Relaxed structures from a DFT study of these cases:
- a single Ir adatom on Cu(100)
- a 2-atom Ir cluster on Cu(100)
- a 3-atom Ir cluster on Cu(100)
- a 4-atom Ir cluster on Cu(100)
- a 5-atom Ir cluster on Cu(100)
- a 6-atom Ir cluster on Cu(100)

They can include metastable forms and reference structures, such as a clean host or a free molecule. Learned potentials proposed many of the starting structures, and made any amorphous part.

A slab (Cu80Ir6, net moment 1.8 μB), relaxed in RPBE with the first 32 atoms held:
86
Lattice="10.3891 0 0 0 10.3891 0 0 0 26.409" pbc="T T F"
Cu 0 0 2.063
Cu 2.598 0 2.063
Cu 5.194 0 2.063
Cu 7.792 0 2.063
Cu 0 2.598 2.063
Cu 2.598 2.598 2.063
Cu 5.194 2.598 2.063
Cu 7.792 2.598 2.063
Cu 0 5.194 2.063
Cu 2.598 5.194 2.063
Cu 5.194 5.194 2.063
Cu 7.792 5.194 2.063
Cu 0 7.792 2.063
Cu 2.598 7.792 2.063
Cu 5.194 7.792 2.063
Cu 7.792 7.792 2.063
Cu 1.299 1.299 3.9
Cu 3.896 1.299 3.9
Cu 6.493 1.299 3.9
Cu 9.091 1.299 3.9
Cu 1.299 3.896 3.9
Cu 3.896 3.896 3.9
Cu 6.493 3.896 3.9
Cu 9.091 3.896 3.9
Cu 1.299 6.493 3.9
Cu 3.896 6.493 3.9
Cu 6.493 6.493 3.9
Cu 9.091 6.493 3.9
Cu 1.299 9.091 3.9
Cu 3.896 9.091 3.9
Cu 6.493 9.091 3.9
Cu 9.091 9.091 3.9
Cu 0.009 0 5.734
Cu 7.783 0 5.734
Cu 0.012 2.581 5.724
Cu 2.616 2.586 5.741
Cu 5.176 2.586 5.741
Cu 7.78 2.581 5.724
Cu 0.013 5.195 5.728
Cu 2.618 5.195 5.737
Cu 5.174 5.195 5.737
Cu 7.779 5.195 5.728
Cu 0.012 7.809 5.724
Cu 2.616 7.803 5.741
Cu 5.176 7.803 5.741
Cu 7.78 7.809 5.724
Cu 2.613 0 5.758
Cu 5.179 0 5.758
Cu 1.332 3.874 7.522
Cu 6.46 3.875 7.522
Cu 9.091 3.867 7.499
Cu 1.332 6.515 7.522
Cu 6.461 6.515 7.522
Cu 9.091 6.523 7.499
Cu 1.32 1.306 7.588
Cu 6.472 1.306 7.588
Cu 9.091 1.302 7.559
Cu 3.896 3.898 7.635
Cu 3.896 6.491 7.635
Cu 1.32 9.083 7.588
Cu 6.472 9.084 7.588
Cu 9.091 9.087 7.559
Cu 3.896 1.333 7.651
Cu 3.896 9.056 7.651
Cu 0.04 5.195 9.178
Cu 7.752 5.195 9.178
Cu 7.793 0 9.328
Cu 10.388 0 9.328
Cu 2.594 0 9.384
Cu 5.198 0 9.384
Cu 0.01 2.52 9.395
Cu 7.782 2.52 9.395
Cu 0.011 7.869 9.395
Cu 7.782 7.869 9.395
Cu 2.583 2.609 9.516
Cu 5.209 2.61 9.516
Cu 2.633 5.194 9.46
Cu 5.159 5.195 9.46
Cu 2.583 7.78 9.516
Cu 5.209 7.78 9.516
Ir 9.091 3.946 11.073
Ir 9.091 6.442 11.072
Ir 1.165 3.959 11.257
Ir 6.627 3.959 11.257
Ir 1.165 6.431 11.257
Ir 6.628 6.431 11.257

A slab (Cu80Ir6, net moment 1.1 μB), relaxed in PBEsol with the first 32 atoms held:
86
Lattice="10.08 0 0 0 10.08 0 0 0 25.623" pbc="T T F"
Cu 0 0 2.002
Cu 2.52 0 2.002
Cu 5.04 0 2.002
Cu 7.56 0 2.002
Cu 0 2.52 2.002
Cu 2.52 2.52 2.002
Cu 5.04 2.52 2.002
Cu 7.56 2.52 2.002
Cu 0 5.04 2.002
Cu 2.52 5.04 2.002
Cu 5.04 5.04 2.002
Cu 7.56 5.04 2.002
Cu 0 7.56 2.002
Cu 2.52 7.56 2.002
Cu 5.04 7.56 2.002
Cu 7.56 7.56 2.002
Cu 1.26 1.26 3.783
Cu 3.78 1.26 3.783
Cu 6.3 1.26 3.783
Cu 8.82 1.26 3.783
Cu 1.26 3.78 3.783
Cu 3.78 3.78 3.783
Cu 6.3 3.78 3.783
Cu 8.82 3.78 3.783
Cu 1.26 6.3 3.783
Cu 3.78 6.3 3.783
Cu 6.3 6.3 3.783
Cu 8.82 6.3 3.783
Cu 1.26 8.82 3.783
Cu 3.78 8.82 3.783
Cu 6.3 8.82 3.783
Cu 8.82 8.82 3.783
Cu 0.008 0 5.565
Cu 2.532 0 5.583
Cu 5.028 0 5.584
Cu 7.552 0 5.565
Cu 0.01 2.506 5.558
Cu 2.535 2.51 5.57
Cu 5.025 2.51 5.57
Cu 7.55 2.506 5.558
Cu 0.011 5.04 5.564
Cu 2.537 5.04 5.568
Cu 5.023 5.04 5.568
Cu 7.549 5.04 5.564
Cu 0.01 7.574 5.558
Cu 2.535 7.57 5.57
Cu 5.025 7.57 5.57
Cu 7.55 7.574 5.558
Cu 8.82 1.259 7.339
Cu 1.291 3.758 7.311
Cu 6.269 3.759 7.311
Cu 8.82 3.75 7.292
Cu 1.291 6.322 7.311
Cu 6.269 6.322 7.311
Cu 8.82 6.33 7.292
Cu 8.82 8.821 7.339
Cu 1.28 1.263 7.364
Cu 3.78 1.283 7.413
Cu 6.28 1.263 7.364
Cu 3.78 3.777 7.396
Cu 3.78 6.303 7.396
Cu 1.28 8.817 7.364
Cu 3.78 8.797 7.413
Cu 6.28 8.817 7.364
Cu 0.037 5.04 8.929
Cu 7.523 5.04 8.929
Cu 2.517 0 9.116
Cu 5.043 0 9.116
Cu 7.562 0 9.071
Cu 10.079 0 9.071
Cu 0.013 2.442 9.119
Cu 7.546 2.442 9.119
Cu 0.014 7.638 9.119
Cu 7.547 7.639 9.119
Cu 2.521 2.518 9.222
Cu 5.039 2.518 9.222
Cu 2.563 5.04 9.166
Cu 4.997 5.04 9.166
Cu 2.521 7.562 9.222
Cu 5.039 7.562 9.222
Ir 8.82 3.809 10.79
Ir 8.82 6.272 10.79
Ir 1.171 3.821 10.934
Ir 6.389 3.821 10.934
Ir 1.172 6.259 10.934
Ir 6.389 6.259 10.934

A slab (Cu80Ir6, net moment 1.1 μB), relaxed in RPBE with the first 32 atoms held:
86
Lattice="10.3891 0 0 0 10.3891 0 0 0 26.409" pbc="T T F"
Cu 0 0 2.063
Cu 2.598 0 2.063
Cu 5.194 0 2.063
Cu 7.792 0 2.063
Cu 0 2.598 2.063
Cu 2.598 2.598 2.063
Cu 5.194 2.598 2.063
Cu 7.792 2.598 2.063
Cu 0 5.194 2.063
Cu 2.598 5.194 2.063
Cu 5.194 5.194 2.063
Cu 7.792 5.194 2.063
Cu 0 7.792 2.063
Cu 2.598 7.792 2.063
Cu 5.194 7.792 2.063
Cu 7.792 7.792 2.063
Cu 1.299 1.299 3.9
Cu 3.896 1.299 3.9
Cu 6.493 1.299 3.9
Cu 9.091 1.299 3.9
Cu 1.299 3.896 3.9
Cu 3.896 3.896 3.9
Cu 6.493 3.896 3.9
Cu 9.091 3.896 3.9
Cu 1.299 6.493 3.9
Cu 3.896 6.493 3.9
Cu 6.493 6.493 3.9
Cu 9.091 6.493 3.9
Cu 1.299 9.091 3.9
Cu 3.896 9.091 3.9
Cu 6.493 9.091 3.9
Cu 9.091 9.091 3.9
Cu 2.58 0.007 5.739
Cu 5.194 0.002 5.738
Cu 7.809 0.001 5.736
Cu 10.387 0.008 5.746
Cu 2.584 2.604 5.74
Cu 5.192 2.605 5.73
Cu 7.803 2.605 5.735
Cu 10.386 2.605 5.75
Cu 2.587 5.193 5.737
Cu 5.2 5.189 5.726
Cu 7.8 5.196 5.729
Cu 2.589 7.781 5.722
Cu 5.198 7.774 5.725
Cu 7.807 7.779 5.732
Cu 10.386 7.791 5.735
Cu 10.386 5.195 5.752
Cu 6.511 1.314 7.525
Cu 3.884 9.057 7.517
Cu 6.514 9.058 7.52
Cu 1.288 1.319 7.603
Cu 3.875 1.318 7.551
Cu 9.089 1.318 7.609
Cu 1.289 3.894 7.604
Cu 3.893 3.891 7.563
Cu 6.503 3.887 7.568
Cu 9.075 3.889 7.601
Cu 1.307 6.51 7.59
Cu 3.901 6.49 7.559
Cu 6.511 6.488 7.566
Cu 9.085 6.505 7.6
Cu 1.293 9.077 7.561
Cu 9.09 9.099 7.591
Cu 5.2 10.361 9.184
Cu 2.601 5.232 9.35
Cu 5.192 5.178 9.331
Cu 2.559 10.288 9.319
Cu 5.205 2.68 9.406
Cu 7.784 5.19 9.363
Cu 10.386 5.217 9.363
Cu 5.216 7.668 9.398
Cu 0.013 7.796 9.36
Cu 7.839 10.388 9.393
Cu 10.351 10.385 9.42
Cu 7.768 2.611 9.487
Cu 2.616 2.732 9.453
Cu 10.338 2.662 9.473
Cu 2.633 7.742 9.463
Cu 7.817 7.778 9.47
Ir 3.948 1.213 11.131
Ir 1.334 1.263 11.072
Ir 6.425 9.12 11.146
Ir 6.405 1.223 11.181
Ir 3.977 9.075 11.221
Ir 2.46 10.245 12.705

A slab (Cu80Ir6), relaxed in PBEsol with the first 32 atoms held:
86
Lattice="10.08 0 0 0 10.08 0 0 0 25.623" pbc="T T F"
Cu 0 0 2.002
Cu 2.52 0 2.002
Cu 5.04 0 2.002
Cu 7.56 0 2.002
Cu 0 2.52 2.002
Cu 2.52 2.52 2.002
Cu 5.04 2.52 2.002
Cu 7.56 2.52 2.002
Cu 0 5.04 2.002
Cu 2.52 5.04 2.002
Cu 5.04 5.04 2.002
Cu 7.56 5.04 2.002
Cu 0 7.56 2.002
Cu 2.52 7.56 2.002
Cu 5.04 7.56 2.002
Cu 7.56 7.56 2.002
Cu 1.26 1.26 3.783
Cu 3.78 1.26 3.783
Cu 6.3 1.26 3.783
Cu 8.82 1.26 3.783
Cu 1.26 3.78 3.783
Cu 3.78 3.78 3.783
Cu 6.3 3.78 3.783
Cu 8.82 3.78 3.783
Cu 1.26 6.3 3.783
Cu 3.78 6.3 3.783
Cu 6.3 6.3 3.783
Cu 8.82 6.3 3.783
Cu 1.26 8.82 3.783
Cu 3.78 8.82 3.783
Cu 6.3 8.82 3.783
Cu 8.82 8.82 3.783
Cu -0.001 0.008 5.577
Cu 2.506 0.008 5.574
Cu 5.038 0.002 5.574
Cu 7.574 0.002 5.569
Cu 2.508 2.524 5.572
Cu 5.037 2.524 5.563
Cu 7.569 2.526 5.564
Cu 10.078 2.527 5.578
Cu 2.511 5.037 5.567
Cu 5.045 5.035 5.557
Cu 7.566 5.042 5.558
Cu 10.078 5.041 5.577
Cu 5.043 7.546 5.559
Cu 7.573 7.549 5.562
Cu 2.514 7.551 5.554
Cu 10.078 7.559 5.564
Cu 3.758 1.282 7.341
Cu 6.317 1.277 7.314
Cu 3.777 3.78 7.339
Cu 6.309 3.774 7.344
Cu 3.783 6.292 7.336
Cu 6.319 6.291 7.341
Cu 1.254 8.807 7.338
Cu 3.769 8.786 7.306
Cu 6.322 8.787 7.31
Cu 1.246 1.282 7.386
Cu 8.82 1.283 7.379
Cu 1.249 3.783 7.376
Cu 8.805 3.782 7.367
Cu 1.267 6.313 7.363
Cu 8.82 6.307 7.37
Cu 8.819 8.822 7.359
Cu 5.045 10.055 8.933
Cu 7.612 -0.001 9.111
Cu 5.053 2.603 9.13
Cu 5.037 5.024 9.07
Cu 7.553 5.036 9.096
Cu 2.523 5.076 9.087
Cu 10.078 5.065 9.096
Cu 5.061 7.438 9.113
Cu 0.015 7.563 9.093
Cu 2.48 9.986 9.052
Cu 10.035 10.061 9.137
Cu 7.549 2.545 9.198
Cu 10.016 2.598 9.187
Cu 2.532 2.655 9.169
Cu 2.542 7.505 9.179
Cu 7.599 7.533 9.181
Ir 1.254 1.239 10.761
Ir 3.822 1.196 10.833
Ir 6.26 8.827 10.833
Ir 6.247 1.205 10.87
Ir 3.846 8.783 10.909
Ir 2.351 9.923 12.373
